Relaxed structures: I4/mmm SnF4(001) on Fm-3m PbS(110)

3 cells of SnF4(001) on 2 of PbS(110), with [100] along [1-10]; the film is strained by +3.4% and −2.5% in the plane and +0.4% along its normal. The learned potential PET-MAD placed the film on the substrate, for up to three pairs of terminations. DFT then relaxed up to 6 Å on each side of the interface, with the rest of the substrate held and the rest of the film rigid, and the same atoms of each slab alone.

The interface (60 F, 22 Pb, 22 S and 15 Sn atoms), relaxed in r2SCAN+rVV10:
119
Lattice="4.2033 0 0 0 11.8888 0 0 0 56" pbc="T T F"
Pb 0.002 0.223 7.054
S 4.201 2.885 7.13
Pb 0.002 6.167 7.054
S 4.201 8.829 7.13
S 2.102 0.034 8.904
S 2.102 5.978 8.904
Pb 2.099 3.016 8.972
Pb 2.099 8.96 8.972
Pb 4.202 0.081 11.275
S 0.002 2.871 11.302
Pb 4.202 6.025 11.275
S 0.002 8.815 11.302
S 2.102 0 13.298
Pb 2.102 2.972 13.298
S 2.102 5.944 13.298
Pb 2.102 8.917 13.298
Pb 0 0 15.399
S 0 2.972 15.399
Pb 0 5.944 15.399
S 0 8.917 15.399
S 2.102 0 17.501
Pb 2.102 2.972 17.501
S 2.102 5.944 17.501
Pb 2.102 8.917 17.501
Pb 0 0 19.603
S 0 2.972 19.603
Pb 0 5.944 19.603
S 0 8.917 19.603
S 2.102 0 21.704
Pb 2.102 2.972 21.704
S 2.102 5.944 21.704
Pb 2.102 8.917 21.704
S 0 2.92 23.69
S 0 8.835 23.684
Pb 0 0.101 23.759
Pb 0 6.024 23.788
S 2.102 0.101 25.927
Pb 2.102 9.026 26.016
Pb 2.102 3.101 26.079
S 2.103 6.055 26.134
S 0 8.974 27.819
Pb 0 0.196 27.858
S 0 2.939 27.868
Pb 0.001 6.232 28.063
F 2.102 0.134 29.61
F 2.105 4.602 29.798
F 2.104 7.525 29.81
F 2.105 2.143 31.291
F 2.105 9.992 31.287
F 0.001 0.122 31.414
F 0.004 4.092 31.54
F 0.004 8.044 31.541
Sn 2.102 0.125 31.575
Sn 2.106 4.109 31.643
Sn 2.105 8.029 31.663
F 2.112 6.068 32.02
F 2.104 0.122 33.475
F 0.008 2.062 33.543
F 2.107 3.903 33.525
F 2.108 8.232 33.545
F 0.007 10.071 33.542
F 0.007 6.074 33.558
F 0.007 0.126 35.447
Sn 0.008 2.107 35.447
F 2.109 2.108 35.447
F 0.007 4.088 35.447
Sn 0.008 6.07 35.447
F 2.109 6.071 35.447
F 0.007 8.052 35.447
Sn 0.008 10.033 35.447
F 2.109 10.034 35.447
F 0.007 2.106 37.347
F 0.007 6.069 37.347
F 0.007 10.032 37.347
F 2.108 0.125 37.366
F 2.108 4.088 37.366
F 2.108 8.051 37.366
F 0.008 0.126 39.266
Sn 2.109 0.126 39.266
F 2.109 2.107 39.266
F 0.008 4.089 39.266
Sn 2.109 4.089 39.266
F 2.109 6.07 39.266
F 0.008 8.052 39.266
Sn 2.109 8.052 39.266
F 2.109 10.033 39.266
F 2.108 0.124 41.166
F 0.006 2.106 41.185
F 2.108 4.087 41.166
F 0.006 6.069 41.185
F 2.108 8.05 41.166
F 0.006 10.032 41.185
F 0.007 0.126 43.085
Sn 0.008 2.107 43.085
F 2.109 2.108 43.085
F 0.007 4.088 43.085
Sn 0.008 6.07 43.085
F 2.109 6.071 43.085
F 0.007 8.052 43.085
Sn 0.008 10.033 43.085
F 2.109 10.034 43.085
F 0.003 2.109 44.974
F 0.003 6.072 44.974
F 0.003 10.035 44.974
F 2.103 0.132 45.118
F 2.103 4.095 45.118
F 2.103 8.057 45.118
F 0.001 0.121 47.033
Sn 2.104 0.126 47.008
F 2.105 2.109 47.007
F 0.001 4.084 47.033
Sn 2.104 4.089 47.008
F 2.105 6.072 47.007
F 0.001 8.047 47.033
Sn 2.104 8.052 47.008
F 2.105 10.034 47.007
F 2.101 0.13 48.884
F 2.101 4.093 48.884
F 2.101 8.056 48.884

The strained slab of I4/mmm SnF4(001) alone (60 F and 15 Sn atoms), relaxed in r2SCAN+rVV10:
75
Lattice="4.2033 0 0 0 11.8888 0 0 0 33.6" pbc="T T F"
F 2.111 0.165 7.198
F 2.112 4.209 7.296
F 2.113 7.912 7.274
F 0.011 0.129 9.044
F 2.115 10.033 8.994
Sn 2.112 0.132 9.069
F 2.115 2.119 9.065
F 0.012 4.088 9.129
F 0.013 8.066 9.107
Sn 2.114 8.053 9.14
Sn 2.114 4.1 9.163
F 2.116 6.077 9.297
F 2.114 0.113 10.955
F 2.114 4.032 11.05
F 2.115 8.142 11.025
F 0.014 2.095 11.128
F 0.015 6.08 11.13
F 0.014 10.054 11.127
F 0.016 0.131 13.016
Sn 0.017 2.113 13.017
F 2.118 2.114 13.016
F 0.016 4.094 13.016
Sn 0.017 6.076 13.017
F 2.118 6.077 13.016
F 0.016 8.057 13.016
Sn 0.017 10.039 13.017
F 2.118 10.04 13.016
F 2.117 0.131 14.936
F 0.016 2.112 14.916
F 2.117 4.094 14.936
F 0.016 6.075 14.916
F 2.117 8.057 14.936
F 0.016 10.037 14.916
F 0.017 0.132 16.835
Sn 2.118 0.132 16.835
F 2.118 2.113 16.835
F 0.017 4.095 16.835
Sn 2.118 4.095 16.835
F 2.118 6.076 16.835
F 0.017 8.058 16.835
Sn 2.118 8.057 16.835
F 2.118 10.039 16.835
F 2.117 0.13 18.735
F 2.117 4.093 18.735
F 2.117 8.056 18.735
F 0.015 2.112 18.755
F 0.015 6.075 18.755
F 0.015 10.038 18.755
F 0.016 0.131 20.654
Sn 0.017 2.113 20.654
F 2.118 2.114 20.654
F 0.016 4.094 20.654
Sn 0.017 6.076 20.654
F 2.118 6.077 20.654
F 0.016 8.057 20.654
Sn 0.017 10.039 20.654
F 2.118 10.04 20.654
F 0.012 2.115 22.544
F 0.012 6.078 22.544
F 0.012 10.041 22.544
F 2.112 0.137 22.687
F 2.112 4.1 22.687
F 2.112 8.063 22.687
F 0.01 0.127 24.603
Sn 2.113 0.132 24.577
F 2.114 2.115 24.577
F 0.01 4.09 24.603
Sn 2.113 4.095 24.577
F 2.114 6.077 24.577
F 0.01 8.053 24.603
Sn 2.113 8.057 24.577
F 2.114 10.04 24.577
F 2.11 0.136 26.453
F 2.11 4.099 26.453
F 2.11 8.062 26.453
